Relaxed crystal structures

TiWAl6 (P4/mmm), relaxed in r2SCAN:
{"group": "P4/mmm", "cell": {"a": 3.798, "c": 8.392}, "sites": [["Ti", "1a", 0, 0, 0], ["W", "1d", 0.5, 0.5, 0.5], ["Al", "1b", 0, 0, 0.5], ["Al", "1c", 0.5, 0.5, 0], ["Al", "4i", 0, 0.5, 0.2491]]}

HfMoAl6 (P4/mmm), relaxed in r2SCAN:
{"group": "P4/mmm", "cell": {"a": 3.847, "c": 8.55}, "sites": [["Hf", "1a", 0, 0, 0], ["Mo", "1d", 0.5, 0.5, 0.5], ["Al", "1b", 0, 0, 0.5], ["Al", "1c", 0.5, 0.5, 0], ["Al", "4i", 0, 0.5, 0.2546]]}

Th2Al3Si (P6/mmm), relaxed in r2SCAN:
{"group": "P6/mmm", "cell": {"a": 8.637, "c": 4.187}, "sites": [["Th", "1a", 0, 0, 0], ["Th", "3f", 0.5, 0, 0], ["Si", "2d", "1/3", "2/3", 0.5], ["Al", "6m", 0.1686, 0.3372, 0.5]]}
